Relaxed structures from a DFT study of the aqueous equilibrium [VOF4(H2O)]⁻ ⇌ [VOF4(OH)]²⁻ + H⁺

They can include metastable forms and fragments. Learned potentials proposed many of the starting structures.

A dissolved species (4 F, 1 H, 2 O and 1 V atoms, charge -2, singlet), relaxed in B3LYP-D4 in a continuum of water:
8
pbc="F F F"
V -0.295 0.246 0.085
F -1.067 -1.154 1.058
F 0.386 -1.268 -1.158
F 0.388 1.386 -1.233
F -1.852 0.189 -0.966
O -0.704 1.402 1.109
O 1.377 -0.046 0.823
H 1.767 -0.755 0.282

A dissolved species (4 F, 1 H, 2 O and 1 V atoms, charge -2, singlet), relaxed in B3LYP-D4 in a continuum of water:
8
pbc="F F F"
V -0.075 0.25 0.092
F 1.48 0.409 1.121
F -0.813 1.56 1.244
F -1.814 0.038 -0.568
F -0.655 -1.067 1.512
O 0.405 1.246 -1.066
O 0.527 -1.306 -0.74
H 0.946 -1.131 -1.596

A dissolved species with 12 outer waters (4 F, 25 H, 14 O and 1 V atoms, charge -2, singlet), relaxed in B3LYP-D4 in a continuum of water:
44
pbc="F F F"
V 0.515 0.405 1.403
F 0.404 -1.457 1.418
F 0.903 0.068 -0.762
F 0.457 2.168 0.813
F -1.304 0.314 0.784
O 0.187 0.665 2.924
O 2.309 0.395 1.529
H 2.849 0.276 0.699
O 1.185 -2.401 -1.776
H 0.479 -2.902 -1.317
H 1.078 -1.491 -1.409
O 3.593 0.705 3.937
H 3.159 0.591 3.059
H 4.539 0.607 3.753
O -1.266 3.927 -0.385
H -0.577 3.344 -0.004
H -1.35 3.634 -1.324
O 3.552 0.129 -0.863
H 3.772 -0.827 -0.955
H 2.598 0.172 -1.102
O -1.546 3.03 -2.988
H -0.933 3.478 -3.59
H -1.228 2.093 -2.95
O -2.512 -1.103 -1.174
H -2.19 -0.587 -0.403
H -2.008 -0.694 -1.91
O 3.8 -2.648 -1.069
H 4.295 -2.983 -1.832
H 2.846 -2.689 -1.341
O -2.492 3.193 3.681
H -2.717 2.922 2.757
H -3.222 3.767 3.953
O -3.037 2.389 1.099
H -2.535 3.031 0.543
H -2.491 1.577 1.029
O -1.003 -3.19 -0.151
H -0.532 -2.632 0.505
H -1.605 -2.547 -0.598
O -0.748 0.427 -2.747
H -0.093 0.329 -2.002
H -0.31 0.053 -3.526
O -2.469 -5.152 1.11
H -2.412 -5.93 0.535
H -1.94 -4.458 0.644

A dissolved species with 12 outer waters (4 F, 25 H, 14 O and 1 V atoms, charge -2, singlet), relaxed in B3LYP-D4 in a continuum of water:
44
pbc="F F F"
V -0.006 0.298 -0.586
F -1.086 -0.988 -1.393
F 1.485 -0.576 -1.706
F 1.318 1.55 -0.18
F -0.292 1.303 -2.158
O -1.149 0.974 0.307
O 0.571 -0.877 0.698
H 1.178 -1.592 0.382
O 1.075 -0.096 3.271
H 0.886 -0.862 3.833
H 0.935 -0.42 2.347
O -1.446 -2.453 1.867
H -2.229 -1.873 1.743
H -0.704 -1.881 1.57
O 1.787 -3.273 0.024
H 0.871 -3.532 -0.244
H 1.941 -3.738 0.86
O 3.331 5.408 0.117
H 2.465 4.944 0.241
H 3.976 4.849 0.575
O 0.9 4.171 0.406
H 1.016 3.222 0.19
H 0.641 4.184 1.358
O -0.893 -3.616 -0.646
H -1.204 -3.406 0.263
H -0.958 -2.744 -1.088
O 0.143 4.17 3.071
H -0.27 3.269 3.134
H 0.924 4.126 3.643
O 1.231 -2.595 -3.289
H 1.336 -1.81 -2.68
H 1.935 -2.503 -3.947
O -1.013 1.698 3.099
H -1.219 1.55 2.156
H -0.282 1.056 3.268
O -3.412 -0.522 1.297
H -3.741 -0.065 2.086
H -2.729 0.076 0.936
O -1.22 -2.438 -4.456
H -0.331 -2.532 -4.024
H -1.842 -2.85 -3.838
O -1.467 0.362 -4.453
H -1.407 -0.619 -4.436
H -1.046 0.652 -3.618
